Relaxed structures: P63/mmc LiNbO2(0001) on P-3m1 ZrSe2(0001)

12 cells of LiNbO2(0001) on 7 of ZrSe2(0001), with [01-10] along [5-4-10]; the film is strained by +0.1% and +0.1% in the plane and +0.1% along its normal. The learned potential PET-MAD placed the film on the substrate, for up to three pairs of terminations. DFT then relaxed up to 6 Å on each side of the interface, with the rest of the substrate held and the rest of the film rigid, and the same atoms of each slab alone.

The interface (48 Li, 48 Nb, 96 O, 56 Se and 28 Zr atoms), relaxed in r2SCAN+rVV10:
276
Lattice="-1.898 9.862 0 -7.5918 -6.5747 0 0 0 57.6" pbc="T T F"
Se -7.59 -2.192 6.861
Se -3.795 -2.192 6.861
Se -5.692 1.095 6.861
Se -1.897 1.095 6.861
Se -7.59 4.383 6.861
Se -3.795 4.383 6.861
Se -1.897 7.67 6.861
Zr -5.699 -3.296 8.424
Zr -7.597 -0.009 8.424
Zr -3.801 -0.009 8.424
Zr -5.699 3.279 8.424
Zr -1.903 3.279 8.424
Zr -3.801 6.566 8.424
Zr -1.903 9.853 8.424
Se -7.593 -4.382 9.981
Se -5.695 -1.094 9.981
Se -1.899 -1.095 9.981
Se -7.593 2.193 9.981
Se -3.797 2.193 9.981
Se -5.695 5.48 9.981
Se -1.899 5.48 9.981
Se -7.592 -2.192 13
Se -3.796 -2.192 13
Se -5.694 1.096 13
Se -1.898 1.096 13
Se -7.592 4.383 13
Se -3.796 4.383 13
Se -1.898 7.67 13
Zr -5.694 -3.287 14.567
Zr -7.592 0 14.567
Zr -3.796 0 14.567
Zr 0 0 14.567
Zr -5.694 3.287 14.567
Zr -1.898 3.287 14.567
Zr -3.796 6.575 14.567
Se -7.592 -4.383 16.135
Se -5.694 -1.096 16.135
Se -1.898 -1.096 16.135
Se -7.592 2.192 16.135
Se -3.796 2.192 16.135
Se -5.694 5.479 16.135
Se -1.898 5.479 16.135
Se -7.592 -2.192 19.192
Se -3.796 -2.192 19.192
Se -5.694 1.096 19.192
Se -1.898 1.096 19.192
Se -7.592 4.383 19.192
Se -3.796 4.383 19.192
Se -1.898 7.67 19.192
Zr -5.694 -3.287 20.76
Zr -7.592 0 20.76
Zr -3.796 0 20.76
Zr 0 0 20.76
Zr -5.694 3.287 20.76
Zr -1.898 3.287 20.76
Zr -3.796 6.575 20.76
Se -7.592 -4.383 22.327
Se -5.694 -1.096 22.327
Se -1.898 -1.096 22.327
Se -7.592 2.192 22.327
Se -3.796 2.192 22.327
Se -5.694 5.479 22.327
Se -1.898 5.479 22.327
Se -7.578 -2.184 25.299
Se -3.788 -2.195 25.306
Se -5.682 1.084 25.319
Se -1.908 1.096 25.32
Se -7.596 4.393 25.303
Se -3.788 4.398 25.288
Se -1.881 7.658 25.308
Zr -5.689 3.292 26.816
Zr -1.883 3.308 26.832
Zr -1.913 9.834 26.829
Zr -5.673 -3.287 26.864
Zr -7.581 -0.035 26.881
Zr -3.808 -0.046 26.871
Zr -3.775 6.558 26.868
Se -7.605 -4.413 28.439
Se -7.568 2.206 28.425
Se -3.779 2.196 28.437
Se -5.684 -1.126 28.51
Se -1.891 -1.108 28.477
Se -5.681 5.442 28.463
Se -1.888 5.46 28.493
Li -4.027 -2.926 30.628
Li -2.129 2.5 30.608
Li -3.063 7.397 30.634
Li -6.861 -3.487 30.678
Li -7.825 1.381 30.73
Li -5.003 1.97 30.663
O -5.299 -4.039 31.736
O -6.244 0.88 31.744
O -4.343 6.368 31.732
O -1.5 6.91 31.744
O -7.179 -1.939 31.808
O -4.327 -1.39 31.808
O -1.477 -0.847 31.821
O -3.395 1.425 31.753
O -0.555 1.979 31.756
O -8.13 2.988 31.819
O -5.283 3.533 31.803
O -2.431 4.078 31.804
Nb -6.55 -5.198 33.023
Nb -7.498 -0.27 33.028
Nb -4.65 0.28 33.026
Nb -1.804 0.828 33.029
Nb -5.601 5.213 33.011
Nb -2.754 5.756 33.018
Nb -5.602 -2.441 33.074
Nb -2.754 -1.895 33.074
Nb -6.553 2.49 33.078
Nb -3.706 3.035 33.071
Nb -0.861 3.584 33.077
Nb -1.808 8.516 33.083
O -5.281 -4.104 34.353
O -7.187 -1.893 34.381
O -4.338 -1.345 34.38
O -1.493 -0.798 34.386
O -6.232 0.826 34.361
O -3.388 1.375 34.361
O -0.538 1.924 34.363
O -8.134 3.042 34.384
O -5.288 3.592 34.374
O -2.445 4.136 34.376
O -4.337 6.302 34.351
O -1.49 6.849 34.36
Li -6.868 -3.554 35.636
Li -4.02 -3.009 35.633
Li -5.921 -0.797 35.633
Li -3.073 -0.251 35.633
Li -0.226 0.301 35.634
Li -7.815 1.377 35.639
Li -4.967 1.923 35.636
Li -2.123 2.471 35.636
Li -6.869 4.136 35.63
Li -4.025 4.681 35.628
Li -1.179 5.23 35.632
Li -3.071 7.402 35.636
O -6.552 -5.189 36.913
O -5.603 -2.45 36.913
O -2.756 -1.902 36.913
O -7.501 -0.258 36.913
O -4.654 0.29 36.913
O -1.807 0.838 36.913
O -6.552 2.481 36.913
O -3.705 3.029 36.913
O -0.858 3.577 36.913
O -5.603 5.221 36.913
O -2.756 5.769 36.913
O -1.807 8.508 36.913
Nb -5.286 -4.094 38.237
Nb -7.184 -1.903 38.237
Nb -4.338 -1.355 38.237
Nb -1.491 -0.807 38.237
Nb -6.235 0.837 38.237
Nb -3.389 1.385 38.237
Nb -0.542 1.933 38.237
Nb -8.133 3.028 38.237
Nb -5.286 3.576 38.237
Nb -2.439 4.124 38.237
Nb -4.338 6.316 38.237
Nb -1.49 6.864 38.237
O -6.552 -5.19 39.56
O -5.603 -2.45 39.56
O -2.756 -1.902 39.56
O -7.501 -0.259 39.56
O -4.654 0.289 39.56
O -1.807 0.837 39.56
O -6.552 2.481 39.56
O -3.705 3.029 39.56
O -0.858 3.576 39.56
O -5.603 5.22 39.56
O -2.756 5.768 39.56
O -1.807 8.508 39.56
Li -6.868 -3.546 40.83
Li -4.021 -2.998 40.83
Li -5.919 -0.807 40.83
Li -3.072 -0.259 40.83
Li -0.225 0.289 40.83
Li -7.817 1.385 40.83
Li -4.97 1.933 40.83
Li -2.123 2.481 40.83
Li -6.868 4.124 40.83
Li -4.021 4.672 40.83
Li -1.174 5.22 40.83
Li -3.072 7.412 40.83
O -5.286 -4.095 42.099
O -7.184 -1.903 42.099
O -4.337 -1.355 42.099
O -1.49 -0.807 42.099
O -6.235 0.837 42.099
O -3.388 1.384 42.099
O -0.541 1.932 42.099
O -8.133 3.028 42.099
O -5.286 3.576 42.099
O -2.439 4.124 42.099
O -4.337 6.315 42.099
O -1.49 6.863 42.099
Nb -6.551 -5.19 43.422
Nb -5.602 -2.451 43.422
Nb -2.755 -1.903 43.422
Nb -7.5 -0.259 43.422
Nb -4.653 0.289 43.422
Nb -1.806 0.837 43.422
Nb -6.551 2.48 43.422
Nb -3.704 3.028 43.422
Nb -0.857 3.576 43.422
Nb -5.602 5.22 43.422
Nb -2.755 5.768 43.422
Nb -1.806 8.507 43.422
O -5.286 -4.094 44.745
O -7.184 -1.903 44.745
O -4.337 -1.355 44.745
O -1.49 -0.807 44.745
O -6.235 0.837 44.745
O -3.388 1.385 44.745
O -0.541 1.933 44.745
O -8.133 3.029 44.745
O -5.286 3.577 44.745
O -2.439 4.124 44.745
O -4.337 6.316 44.745
O -1.49 6.864 44.745
Li -6.862 -3.554 46.015
Li -4.015 -3.006 46.015
Li -5.912 -0.8 46.01
Li -3.065 -0.252 46.01
Li -0.219 0.296 46.01
Li -7.811 1.377 46.015
Li -4.964 1.925 46.015
Li -2.117 2.473 46.015
Li -6.861 4.131 46.01
Li -4.014 4.679 46.01
Li -1.168 5.227 46.01
Li -3.066 7.404 46.015
O -5.598 -2.465 47.247
O -2.751 -1.917 47.247
O -6.547 2.466 47.247
O -3.7 3.014 47.247
O -0.853 3.562 47.247
O -1.802 8.493 47.247
O -6.553 -5.172 47.283
O -7.502 -0.241 47.283
O -4.655 0.307 47.283
O -1.808 0.855 47.283
O -5.604 5.238 47.283
O -2.757 5.786 47.283
Nb -5.287 -4.081 48.621
Nb -7.18 -1.914 48.559
Nb -4.333 -1.367 48.559
Nb -1.486 -0.819 48.559
Nb -6.236 0.85 48.621
Nb -3.389 1.398 48.621
Nb -0.543 1.946 48.621
Nb -8.129 3.017 48.559
Nb -5.282 3.564 48.559
Nb -2.435 4.112 48.559
Nb -4.338 6.329 48.621
Nb -1.492 6.877 48.621
O -6.544 -5.221 49.946
O -5.606 -2.426 49.87
O -2.759 -1.879 49.87
O -7.493 -0.29 49.946
O -4.646 0.258 49.946
O -1.799 0.806 49.946
O -6.555 2.505 49.87
O -3.708 3.052 49.87
O -0.861 3.6 49.87
O -5.595 5.189 49.946
O -2.748 5.737 49.946
O -1.81 8.531 49.87
Li -5.906 -0.851 50.778
Li -3.059 -0.303 50.778
Li -0.212 0.245 50.778
Li -6.855 4.08 50.778
Li -4.008 4.628 50.778
Li -1.161 5.176 50.778

The strained slab of P63/mmc LiNbO2(0001) alone (48 Li, 48 Nb and 96 O atoms), relaxed in r2SCAN+rVV10:
192
Lattice="-1.898 9.862 0 -7.5918 -6.5747 0 0 0 33.6" pbc="T T F"
Li -6.873 -3.511 6.795
Li -4.026 -2.963 6.795
Li -7.822 1.42 6.795
Li -4.975 1.968 6.795
Li -2.128 2.516 6.795
Li -3.077 7.447 6.795
O -5.293 -4.048 7.662
O -7.177 -1.93 7.736
O -4.33 -1.382 7.736
O -1.483 -0.834 7.736
O -6.242 0.884 7.662
O -3.395 1.431 7.662
O -0.548 1.979 7.662
O -8.126 3.001 7.736
O -5.279 3.549 7.736
O -2.432 4.097 7.736
O -4.344 6.362 7.662
O -1.497 6.91 7.662
Nb -6.548 -5.196 8.989
Nb -5.604 -2.436 9.043
Nb -2.757 -1.888 9.043
Nb -7.497 -0.266 8.989
Nb -4.65 0.282 8.989
Nb -1.804 0.83 8.989
Nb -6.553 2.495 9.043
Nb -3.706 3.043 9.043
Nb -0.859 3.591 9.043
Nb -5.599 5.213 8.989
Nb -2.752 5.761 8.989
Nb -1.808 8.522 9.043
O -5.282 -4.102 10.328
O -6.232 0.829 10.328
O -3.385 1.377 10.328
O -0.538 1.925 10.328
O -4.334 6.308 10.328
O -1.487 6.856 10.328
O -7.185 -1.885 10.354
O -4.338 -1.337 10.354
O -1.492 -0.79 10.354
O -8.134 3.046 10.354
O -5.287 3.594 10.354
O -2.441 4.141 10.354
Li -6.865 -3.55 11.608
Li -4.018 -3.003 11.608
Li -5.919 -0.793 11.605
Li -3.072 -0.245 11.605
Li -0.225 0.303 11.605
Li -7.813 1.381 11.608
Li -4.966 1.928 11.608
Li -2.119 2.476 11.608
Li -6.868 4.139 11.605
Li -4.021 4.686 11.605
Li -1.174 5.234 11.605
Li -3.069 7.407 11.608
O -6.55 -5.185 12.884
O -5.601 -2.446 12.884
O -2.755 -1.898 12.884
O -7.499 -0.254 12.884
O -4.652 0.294 12.884
O -1.806 0.842 12.884
O -6.55 2.485 12.884
O -3.703 3.033 12.884
O -0.857 3.581 12.884
O -5.601 5.225 12.884
O -2.755 5.772 12.884
O -1.806 8.512 12.884
Nb -5.285 -4.09 14.208
Nb -7.183 -1.899 14.208
Nb -4.336 -1.351 14.208
Nb -1.489 -0.803 14.208
Nb -6.234 0.841 14.208
Nb -3.387 1.389 14.208
Nb -0.54 1.936 14.208
Nb -8.132 3.032 14.208
Nb -5.285 3.58 14.208
Nb -2.438 4.128 14.208
Nb -4.336 6.32 14.208
Nb -1.489 6.867 14.208
O -6.55 -5.186 15.531
O -5.601 -2.447 15.531
O -2.754 -1.899 15.531
O -7.499 -0.255 15.531
O -4.652 0.293 15.531
O -1.805 0.841 15.531
O -6.55 2.485 15.531
O -3.703 3.032 15.531
O -0.856 3.58 15.531
O -5.601 5.224 15.531
O -2.754 5.772 15.531
O -1.805 8.511 15.531
Li -6.866 -3.542 16.801
Li -4.019 -2.994 16.801
Li -5.917 -0.803 16.801
Li -3.07 -0.255 16.801
Li -0.223 0.293 16.801
Li -7.815 1.389 16.801
Li -4.968 1.937 16.801
Li -2.121 2.484 16.801
Li -6.866 4.128 16.801
Li -4.019 4.676 16.801
Li -1.172 5.224 16.801
Li -3.07 7.415 16.801
O -5.284 -4.091 18.07
O -7.182 -1.899 18.07
O -4.335 -1.351 18.07
O -1.488 -0.803 18.07
O -6.233 0.84 18.07
O -3.386 1.388 18.07
O -0.539 1.936 18.07
O -8.131 3.032 18.07
O -5.284 3.58 18.07
O -2.437 4.128 18.07
O -4.335 6.319 18.07
O -1.488 6.867 18.07
Nb -6.55 -5.186 19.393
Nb -5.601 -2.447 19.393
Nb -2.754 -1.899 19.393
Nb -7.499 -0.255 19.393
Nb -4.652 0.293 19.393
Nb -1.805 0.841 19.393
Nb -6.55 2.484 19.393
Nb -3.703 3.032 19.393
Nb -0.856 3.58 19.393
Nb -5.601 5.224 19.393
Nb -2.754 5.772 19.393
Nb -1.805 8.511 19.393
O -5.284 -4.09 20.716
O -7.182 -1.899 20.716
O -4.335 -1.351 20.716
O -1.488 -0.803 20.716
O -6.233 0.841 20.716
O -3.386 1.389 20.716
O -0.539 1.937 20.716
O -8.131 3.032 20.716
O -5.284 3.58 20.716
O -2.437 4.128 20.716
O -4.335 6.32 20.716
O -1.488 6.868 20.716
Li -6.86 -3.55 21.986
Li -4.013 -3.003 21.986
Li -5.911 -0.796 21.981
Li -3.064 -0.248 21.981
Li -0.217 0.3 21.981
Li -7.809 1.381 21.986
Li -4.962 1.928 21.986
Li -2.115 2.476 21.986
Li -6.86 4.135 21.981
Li -4.013 4.683 21.981
Li -1.166 5.231 21.981
Li -3.064 7.407 21.986
O -5.596 -2.461 23.218
O -2.749 -1.913 23.218
O -6.545 2.47 23.218
O -3.698 3.018 23.218
O -0.851 3.566 23.218
O -1.8 8.497 23.218
O -6.551 -5.168 23.254
O -7.5 -0.237 23.254
O -4.653 0.311 23.254
O -1.806 0.858 23.254
O -5.602 5.242 23.254
O -2.755 5.789 23.254
Nb -7.178 -1.911 24.53
Nb -4.331 -1.363 24.53
Nb -1.484 -0.815 24.53
Nb -8.127 3.02 24.53
Nb -5.28 3.568 24.53
Nb -2.433 4.116 24.53
Nb -5.286 -4.077 24.592
Nb -6.235 0.854 24.592
Nb -3.388 1.402 24.592
Nb -0.541 1.95 24.592
Nb -4.337 6.333 24.592
Nb -1.49 6.881 24.592
O -5.605 -2.423 25.841
O -2.758 -1.875 25.841
O -6.554 2.508 25.841
O -3.707 3.056 25.841
O -0.86 3.604 25.841
O -1.809 8.535 25.841
O -6.542 -5.217 25.916
O -7.491 -0.286 25.916
O -4.644 0.262 25.916
O -1.797 0.81 25.916
O -5.593 5.193 25.916
O -2.746 5.741 25.916
Li -5.905 -0.847 26.749
Li -3.058 -0.299 26.749
Li -0.211 0.248 26.749
Li -6.853 4.084 26.749
Li -4.006 4.632 26.749
Li -1.16 5.179 26.749
